Relaxed structures: R-3m PtTe(0001) on P-4m2 Ga2AsP(100) [zincblende (110)]

10 cells of PtTe(0001) on 6 of Ga2AsP(100), with [10-10] along [011]; the film is strained by −0.8% and −3.1% in the plane and +2.9% along its normal. The learned potential PET-MAD placed the film on the substrate, for up to three pairs of terminations. DFT then relaxed up to 6 Å on each side of the interface, with the rest of the substrate held and the rest of the film rigid, and the same atoms of each slab alone.

The interface (36 As, 72 Ga, 36 P, 40 Pt and 40 Te atoms), relaxed in r2SCAN+rVV10:
224
Lattice="3.9122 5.5611 0 -15.6489 11.1223 0 0 0 50.4" pbc="T T F"
As 0 0.17 7.395
As -7.824 5.731 7.395
As -3.912 5.731 7.395
As 0 5.731 7.395
As -11.736 11.292 7.395
As -7.824 11.292 7.395
Ga -5.869 4.547 8.131
Ga -1.956 4.547 8.131
Ga 1.956 4.547 8.131
Ga -13.693 10.108 8.131
Ga -9.781 10.108 8.131
Ga -5.869 10.108 8.131
Ga 0.007 1.435 9.517
Ga -7.818 6.996 9.517
Ga -3.906 6.996 9.517
Ga 0.007 6.996 9.517
Ga -11.73 12.557 9.517
Ga -7.818 12.557 9.517
P -1.951 2.784 9.665
P -9.775 8.345 9.665
P -5.863 8.345 9.665
P -1.951 8.345 9.665
P -13.687 13.906 9.665
P -9.775 13.906 9.665
As 0.004 0.038 11.557
Ga -1.952 4.15 11.615
Ga 1.96 4.15 11.615
As -7.821 5.599 11.557
As -3.908 5.599 11.557
As 0.004 5.599 11.557
Ga -9.776 9.711 11.615
Ga -5.864 9.711 11.615
Ga -1.952 9.711 11.615
As -11.733 11.16 11.557
As -7.821 11.16 11.557
Ga -9.776 15.273 11.615
Ga 0 1.439 13.542
P -1.956 2.781 13.542
P 1.956 2.781 13.542
Ga -7.824 7 13.542
Ga -3.912 7 13.542
Ga 0 7 13.542
P -9.781 8.342 13.542
P -5.868 8.342 13.542
P -1.956 8.342 13.542
Ga -11.737 12.561 13.542
Ga -7.824 12.561 13.542
P -9.781 13.903 13.542
As 0 0 15.498
Ga -1.956 4.122 15.498
Ga 1.956 4.122 15.498
As -7.824 5.561 15.498
As -3.912 5.561 15.498
As 0 5.561 15.498
Ga -9.781 9.683 15.498
Ga -5.868 9.683 15.498
Ga -1.956 9.683 15.498
As -11.737 11.122 15.498
As -7.825 11.122 15.498
Ga -9.781 15.244 15.498
Ga 0 1.439 17.454
P -1.956 2.781 17.454
P 1.956 2.781 17.454
Ga -7.824 7 17.454
Ga -3.912 7 17.454
Ga 0 7 17.454
P -9.781 8.342 17.454
P -5.868 8.342 17.454
P -1.956 8.342 17.454
Ga -11.737 12.561 17.454
Ga -7.824 12.561 17.454
P -9.781 13.903 17.454
As 0 0 19.411
Ga -1.956 4.122 19.411
Ga 1.956 4.122 19.411
As -7.824 5.561 19.411
As -3.912 5.561 19.411
As 0 5.561 19.411
Ga -9.781 9.683 19.411
Ga -5.868 9.683 19.411
Ga -1.956 9.683 19.411
As -11.737 11.122 19.411
As -7.825 11.122 19.411
Ga -9.781 15.244 19.411
Ga 0 1.439 21.367
P -1.956 2.781 21.367
P 1.956 2.781 21.367
Ga -7.824 7 21.367
Ga -3.912 7 21.367
Ga 0 7 21.367
P -9.781 8.342 21.367
P -5.868 8.342 21.367
P -1.956 8.342 21.367
Ga -11.737 12.561 21.367
Ga -7.824 12.561 21.367
P -9.781 13.903 21.367
As 0 0 23.323
Ga -1.956 4.122 23.323
Ga 1.956 4.122 23.323
As -7.824 5.561 23.323
As -3.912 5.561 23.323
As 0 5.561 23.323
Ga -9.781 9.683 23.323
Ga -5.868 9.683 23.323
Ga -1.956 9.683 23.323
As -11.737 11.122 23.323
As -7.825 11.122 23.323
Ga -9.781 15.244 23.323
Ga 0.01 1.435 25.296
P -1.956 2.767 25.269
P 1.957 2.792 25.261
Ga -7.837 6.992 25.306
Ga -3.917 6.995 25.274
Ga -0.017 7.007 25.273
P -9.789 8.342 25.267
P -5.874 8.334 25.27
P -1.973 8.353 25.276
Ga -11.735 12.575 25.279
Ga -7.828 12.559 25.278
P -9.775 13.91 25.26
Ga -1.935 4.073 27.248
Ga 1.98 4.126 27.218
As -3.915 5.488 27.224
As -0.001 5.53 27.232
Ga -9.829 9.679 27.224
Ga -5.882 9.673 27.229
Ga -2.009 9.682 27.25
As -7.846 11.082 27.231
Ga -9.758 15.252 27.211
As -15.628 11.128 27.276
As -3.947 11.137 27.313
As -11.743 11.153 27.259
Ga -3.931 7.275 28.794
Ga -0.036 7.292 28.846
Ga -7.846 12.788 28.918
Ga -11.706 12.918 28.922
Ga 0.082 1.585 29.128
Ga -7.922 7.278 29.07
P 1.974 2.969 29.232
P -5.889 8.437 29.241
P -9.739 14.081 29.234
P -1.939 2.838 29.286
P -9.861 8.541 29.263
P -2 8.471 29.268
Te -8.261 11.046 31.816
Te -15.047 11.59 31.85
Te 0.974 4.383 31.992
Te -5.494 4.976 32.045
Te -8.583 7.071 32.005
Te -11.839 9.362 31.984
Te -11.527 13.186 32.013
Te -2.009 6.557 32.126
Te -2.487 2.701 32.244
Te -5.089 8.815 32.193
Pt -7.408 9.013 33.248
Pt -10.475 11.171 33.194
Pt -6.997 12.84 33.202
Pt -13.774 13.406 33.246
Pt -10.198 15.076 33.191
Pt 2.362 6.129 33.3
Pt -4.237 6.737 33.448
Pt -0.835 8.469 33.422
Pt -3.791 10.663 33.397
Pt -1.165 4.523 33.45
Pt -12.749 11.33 34.697
Pt -9.236 13.065 34.712
Pt -9.651 9.133 34.756
Pt -6.103 10.824 34.799
Pt -12.419 15.186 34.781
Pt -0.289 2.409 34.871
Pt 0.151 6.376 34.881
Pt -6.507 7.008 34.884
Pt -3.398 4.687 34.975
Pt -3.003 8.611 34.979
Te -8.37 11.008 36.029
Te -14.973 11.447 36.04
Te -11.467 13.154 36.046
Te 1.02 4.264 36.116
Te -8.774 7.119 36.125
Te -11.869 9.312 36.062
Te -2.485 2.621 36.232
Te -5.646 4.948 36.214
Te -2.075 6.537 36.233
Te -5.249 8.824 36.214
Te -1.21 4.464 38.952
Te 2.311 6.132 38.952
Te -4.34 6.688 38.952
Te -0.819 8.357 38.952
Te -7.469 8.913 38.952
Te -3.948 10.581 38.952
Te -10.599 11.137 38.952
Te -7.078 12.806 38.952
Te -13.729 13.362 38.952
Te -10.208 15.03 38.952
Pt -0.318 2.407 40.26
Pt -3.448 4.632 40.26
Pt 0.073 6.3 40.26
Pt -6.578 6.856 40.26
Pt -3.057 8.524 40.26
Pt -9.707 9.081 40.26
Pt -6.186 10.749 40.26
Pt -12.837 11.305 40.26
Pt -9.316 12.973 40.26
Pt -12.446 15.198 40.26
Pt -2.549 2.579 41.777
Pt 0.972 4.248 41.777
Pt -5.678 4.804 41.777
Pt -2.157 6.472 41.777
Pt -8.808 7.028 41.777
Pt -5.287 8.697 41.777
Pt -11.938 9.253 41.777
Pt -8.417 10.921 41.777
Pt -15.068 11.477 41.777
Pt -11.547 13.146 41.777
Te -1.263 4.416 43.076
Te 2.258 6.085 43.076
Te -4.393 6.641 43.076
Te -0.872 8.309 43.076
Te -7.523 8.865 43.076
Te -4.002 10.533 43.076
Te -10.653 11.089 43.076
Te -7.132 12.758 43.076
Te -13.783 13.314 43.076
Te -10.262 14.982 43.076

The strained slab of R-3m PtTe(0001) alone (40 Pt and 40 Te atoms), relaxed in r2SCAN+rVV10:
80
Lattice="3.9122 5.5611 0 -15.6489 11.1223 0 0 0 25.6" pbc="T T F"
Te -2.445 2.705 7.293
Te 1.076 4.374 7.293
Te -5.575 4.93 7.294
Te -2.054 6.598 7.294
Te -8.705 7.154 7.294
Te -5.184 8.823 7.294
Te -11.834 9.379 7.294
Te -8.313 11.047 7.294
Te -14.964 11.603 7.294
Te -11.443 13.271 7.294
Pt -1.161 4.539 8.586
Pt 2.36 6.208 8.586
Pt -4.291 6.764 8.586
Pt -0.77 8.432 8.586
Pt -7.421 8.988 8.586
Pt -3.9 10.657 8.586
Pt -10.551 11.213 8.586
Pt -7.03 12.881 8.586
Pt -13.68 13.437 8.586
Pt -10.159 15.106 8.586
Pt -0.263 2.486 10.102
Pt -3.393 4.711 10.102
Pt 0.128 6.379 10.102
Pt -6.523 6.935 10.103
Pt -3.002 8.604 10.102
Pt -9.653 9.16 10.103
Pt -6.132 10.828 10.102
Pt -12.783 11.384 10.102
Pt -9.262 13.053 10.102
Pt -12.391 15.277 10.102
Te -2.498 2.656 11.4
Te 1.023 4.325 11.4
Te -5.627 4.881 11.4
Te -2.106 6.549 11.4
Te -8.757 7.105 11.4
Te -5.236 8.773 11.4
Te -11.887 9.33 11.4
Te -8.366 10.998 11.4
Te -15.017 11.554 11.4
Te -11.496 13.222 11.4
Te -1.204 4.499 14.179
Te 2.317 6.168 14.179
Te -4.334 6.724 14.179
Te -0.813 8.392 14.179
Te -7.463 8.948 14.179
Te -3.942 10.617 14.179
Te -10.593 11.173 14.179
Te -7.072 12.841 14.179
Te -13.723 13.397 14.179
Te -10.202 15.065 14.179
Pt -0.312 2.443 15.487
Pt -3.442 4.667 15.487
Pt 0.079 6.335 15.487
Pt -6.572 6.892 15.487
Pt -3.051 8.56 15.487
Pt -9.701 9.116 15.487
Pt -6.18 10.784 15.487
Pt -12.831 11.34 15.487
Pt -9.31 13.009 15.487
Pt -12.44 15.233 15.487
Pt -2.543 2.615 17.004
Pt 0.978 4.283 17.004
Pt -5.672 4.839 17.004
Pt -2.151 6.508 17.004
Pt -8.802 7.064 17.004
Pt -5.281 8.732 17.004
Pt -11.932 9.288 17.004
Pt -8.411 10.957 17.004
Pt -15.062 11.513 17.004
Pt -11.541 13.181 17.004
Te -1.257 4.452 18.303
Te 2.264 6.12 18.303
Te -4.387 6.676 18.303
Te -0.866 8.345 18.303
Te -7.517 8.901 18.303
Te -3.996 10.569 18.303
Te -10.647 11.125 18.303
Te -7.126 12.793 18.303
Te -13.776 13.349 18.303
Te -10.255 15.018 18.303

The interface (36 As, 72 Ga, 36 P, 40 Pt and 40 Te atoms), relaxed in r2SCAN+rVV10:
224
Lattice="3.9122 5.5611 0 -15.6489 11.1223 0 0 0 50.4" pbc="T T F"
P -1.956 2.947 7.215
P 1.956 2.947 7.215
P -9.78 8.508 7.215
P -5.868 8.508 7.215
P -1.956 8.508 7.215
P -9.78 14.069 7.215
Ga -0.001 1.808 7.756
Ga -7.826 7.369 7.756
Ga -3.914 7.369 7.756
Ga -0.001 7.369 7.756
Ga -11.738 12.93 7.756
Ga -7.826 12.93 7.756
Ga -1.951 4.116 9.283
Ga 1.961 4.116 9.283
As -3.907 5.553 9.327
As 0.005 5.552 9.327
Ga -9.775 9.677 9.283
Ga -5.863 9.678 9.283
Ga -1.951 9.678 9.283
As -11.732 11.114 9.327
As -7.82 11.114 9.327
As -3.907 11.114 9.327
Ga -9.775 15.239 9.283
As -11.732 16.675 9.327
Ga 0.002 1.443 11.298
P -1.955 2.796 11.284
P 1.958 2.796 11.284
Ga -7.823 7.005 11.298
Ga -3.91 7.005 11.298
Ga 0.002 7.005 11.298
P -9.779 8.357 11.284
P -5.867 8.357 11.284
P -1.955 8.357 11.284
Ga -11.735 12.566 11.298
Ga -7.823 12.566 11.298
P -9.779 13.918 11.284
As 0 0 13.245
Ga -1.956 4.122 13.245
Ga 1.956 4.122 13.245
As -7.824 5.561 13.245
As -3.912 5.561 13.245
As 0 5.561 13.245
Ga -9.781 9.683 13.245
Ga -5.868 9.683 13.245
Ga -1.956 9.683 13.245
As -11.737 11.122 13.245
As -7.825 11.122 13.245
Ga -9.781 15.244 13.245
Ga 0 1.439 15.201
P -1.956 2.781 15.201
P 1.956 2.781 15.201
Ga -7.824 7 15.201
Ga -3.912 7 15.201
Ga 0 7 15.201
P -9.781 8.342 15.201
P -5.868 8.342 15.201
P -1.956 8.342 15.201
Ga -11.737 12.561 15.201
Ga -7.824 12.561 15.201
P -9.781 13.903 15.201
As 0 0 17.157
Ga -1.956 4.122 17.157
Ga 1.956 4.122 17.157
As -7.824 5.561 17.157
As -3.912 5.561 17.157
As 0 5.561 17.157
Ga -9.781 9.683 17.157
Ga -5.868 9.683 17.157
Ga -1.956 9.683 17.157
As -11.737 11.122 17.157
As -7.825 11.122 17.157
Ga -9.781 15.244 17.157
Ga 0 1.439 19.113
P -1.956 2.781 19.113
P 1.956 2.781 19.113
Ga -7.824 7 19.113
Ga -3.912 7 19.113
Ga 0 7 19.113
P -9.781 8.342 19.113
P -5.868 8.342 19.113
P -1.956 8.342 19.113
Ga -11.737 12.561 19.113
Ga -7.824 12.561 19.113
P -9.781 13.903 19.113
As 0 0 21.069
Ga -1.956 4.122 21.069
Ga 1.956 4.122 21.069
As -7.824 5.561 21.069
As -3.912 5.561 21.069
As 0 5.561 21.069
Ga -9.781 9.683 21.069
Ga -5.868 9.683 21.069
Ga -1.956 9.683 21.069
As -11.737 11.122 21.069
As -7.825 11.122 21.069
Ga -9.781 15.244 21.069
Ga 0 1.439 23.025
P -1.956 2.781 23.025
P 1.956 2.781 23.025
Ga -7.824 7 23.025
Ga -3.912 7 23.025
Ga 0 7 23.025
P -9.781 8.342 23.025
P -5.868 8.342 23.025
P -1.956 8.342 23.025
Ga -11.737 12.561 23.025
Ga -7.824 12.561 23.025
P -9.781 13.903 23.025
Ga -9.787 9.702 24.949
As 0.006 0.021 25.004
Ga -1.954 4.144 24.951
Ga 1.959 4.141 24.955
As -7.828 5.579 24.999
As -3.917 5.58 25.003
As 0.002 5.588 25.003
Ga -5.873 9.695 24.961
Ga -1.96 9.695 24.952
As -7.828 11.143 25.012
As -11.738 11.151 25.005
Ga -9.775 15.256 24.964
P -1.942 2.773 26.897
P -9.799 8.325 26.894
P -5.881 8.333 26.92
P -1.967 8.316 26.898
P -13.686 13.907 26.913
P -9.778 13.898 26.922
Ga 0.015 1.427 27.02
Ga -7.844 6.989 27.009
Ga -3.928 6.98 27.025
Ga 0.014 6.993 27.02
Ga -7.839 12.538 27.042
Ga -11.734 12.553 27.025
Ga -5.9 4.503 28.427
Ga -1.935 4.515 28.437
Ga -9.796 10.067 28.429
Ga 1.965 4.516 28.472
Ga -13.668 10.054 28.506
Ga -5.894 10.061 28.487
As 0.024 0.166 29.134
As -7.845 5.736 29.131
As -3.927 5.676 29.116
As 0.008 5.746 29.142
As -11.723 11.303 29.137
As -7.854 11.267 29.163
Te -6.799 8.89 32.137
Te -6.432 12.803 32.14
Te -13.179 13.35 32.097
Te -9.632 14.992 32.081
Te -0.201 8.363 32.231
Te -9.988 11.111 32.194
Te -0.646 4.431 32.273
Te 2.833 6.125 32.264
Te -3.687 6.716 32.346
Te -3.273 10.546 32.321
Pt -9.05 9.058 33.437
Pt -12.268 11.28 33.387
Pt -8.685 12.97 33.403
Pt -11.855 15.149 33.415
Pt 0.291 2.366 33.493
Pt -5.957 6.879 33.542
Pt -5.573 10.745 33.465
Pt -2.857 4.614 33.587
Pt 0.617 6.288 33.554
Pt -2.383 8.518 33.626
Pt -11.312 9.252 34.925
Pt -10.939 13.093 34.919
Pt -1.933 2.534 35.049
Pt 1.588 4.211 34.996
Pt -8.212 7.021 35.013
Pt -7.814 10.933 34.965
Pt -14.472 11.412 34.966
Pt -5.071 4.841 35.111
Pt -1.565 6.436 35.13
Pt -4.67 8.723 35.052
Te -13.161 13.252 36.245
Te -9.639 14.921 36.229
Te -0.627 4.363 36.347
Te 2.883 6.028 36.312
Te -6.933 8.886 36.293
Te -10.045 11.073 36.264
Te -6.541 12.772 36.275
Te -3.797 6.68 36.398
Te -0.253 8.31 36.358
Te -3.41 10.563 36.371
Te 0.242 2.339 39.121
Te -2.888 4.564 39.121
Te 0.634 6.232 39.121
Te -6.017 6.788 39.121
Te -2.496 8.456 39.121
Te -9.147 9.012 39.121
Te -5.626 10.681 39.121
Te -12.277 11.237 39.121
Te -8.756 12.905 39.121
Te -11.886 15.13 39.121
Pt -1.996 2.507 40.429
Pt 1.525 4.175 40.429
Pt -5.125 4.731 40.429
Pt -1.604 6.4 40.429
Pt -8.255 6.956 40.429
Pt -4.734 8.624 40.429
Pt -11.385 9.18 40.429
Pt -7.864 10.849 40.429
Pt -14.515 11.405 40.429
Pt -10.994 13.073 40.429
Pt -0.705 4.348 41.946
Pt 2.816 6.016 41.946
Pt -3.835 6.572 41.946
Pt -0.314 8.24 41.946
Pt -6.965 8.796 41.946
Pt -3.444 10.465 41.946
Pt -10.095 11.021 41.946
Pt -6.574 12.689 41.946
Pt -13.224 13.245 41.946
Pt -9.703 14.914 41.946
Te 0.189 2.292 43.245
Te -2.941 4.516 43.245
Te 0.58 6.184 43.245
Te -6.071 6.74 43.245
Te -2.55 8.409 43.245
Te -9.201 8.965 43.245
Te -5.68 10.633 43.245
Te -12.33 11.189 43.245
Te -8.809 12.858 43.245
Te -11.939 15.082 43.245
